Relaxed structures: R-3m Ba3As2O8(0001) on P63mc ZnO(11-20)

2 cells of Ba3As2O8(0001) on 2 of ZnO(11-20), with [1-210] along [1-100]; the film is strained by +4.4% and −2.7% in the plane and −0.2% along its normal. The learned potential PET-MAD placed the film on the substrate, for up to three pairs of terminations. DFT then relaxed up to 6 Å on each side of the interface, with the rest of the substrate held and the rest of the film rigid, and the same atoms of each slab alone.

The strained slab of R-3m Ba3As2O8(0001) alone (12 As, 18 Ba and 48 O atoms), relaxed in r2SCAN+rVV10:
78
Lattice="0 5.5981 0 -10.4037 0 0 0 0 33.6" pbc="T T F"
Ba -0.206 0.177 7.207
Ba -5.426 2.974 7.206
O -2.905 1.759 7.531
O -8.084 4.529 7.54
O -7.822 1.661 7.622
O -2.596 4.485 7.632
O -5.577 0.093 7.713
O -0.377 2.883 7.712
As -7.2 0.205 8.213
As -1.999 3.014 8.211
O -0.174 0.148 9.649
O -5.387 2.945 9.648
Ba -3.678 0.254 9.708
Ba -8.88 3.037 9.712
O -7.326 0.144 9.901
O -2.125 2.938 9.899
As -0.235 0.197 11.337
As -5.44 3 11.337
O -1.859 0.197 11.846
O -7.062 2.997 11.849
O -9.854 1.591 11.882
O -4.639 1.634 11.932
O -9.843 4.427 11.931
O -4.656 4.396 11.876
Ba -7.199 0.201 12.459
Ba -1.997 3 12.459
Ba -3.766 0.195 14.093
Ba -8.968 2.994 14.093
O -1.055 1.574 14.643
O -6.257 4.373 14.643
O -9.075 0.221 14.71
O -6.316 1.626 14.653
O -3.874 3.02 14.71
O -1.114 4.425 14.653
As -0.292 0.192 15.252
As -5.494 2.991 15.252
O -3.676 0.211 16.661
O -8.877 3.01 16.661
Ba -7.216 0.198 16.803
Ba -2.014 2.998 16.803
O -0.352 0.183 16.945
O -5.554 2.982 16.945
As -3.734 0.203 18.354
As -8.936 3.002 18.354
O -5.354 0.174 18.897
O -0.152 2.973 18.897
O -8.172 1.621 18.965
O -2.911 1.567 18.952
O -8.113 4.366 18.952
O -2.97 4.42 18.965
Ba -0.263 0.201 19.514
Ba -5.465 3 19.514
Ba -7.234 0.195 21.148
Ba -2.032 2.994 21.148
O -9.783 1.626 21.708
O -4.523 1.574 21.697
O -9.725 4.373 21.697
O -4.582 4.425 21.708
O -2.14 0.221 21.764
O -7.341 3.02 21.764
As -3.761 0.191 22.28
As -8.963 2.99 22.28
O -7.097 0.214 23.689
O -1.895 3.013 23.689
Ba -0.313 0.194 23.905
Ba -5.515 2.993 23.905
O -3.819 0.187 23.971
O -9.021 2.986 23.971
As -7.208 0.2 25.382
As -2.006 2.998 25.382
O -8.834 0.2 25.89
O -3.632 2.999 25.89
O -6.447 1.567 26.02
O -1.257 1.617 26.003
O -6.459 4.416 26.003
O -1.245 4.366 26.02
Ba -3.761 0.202 26.408
Ba -8.963 3.001 26.408
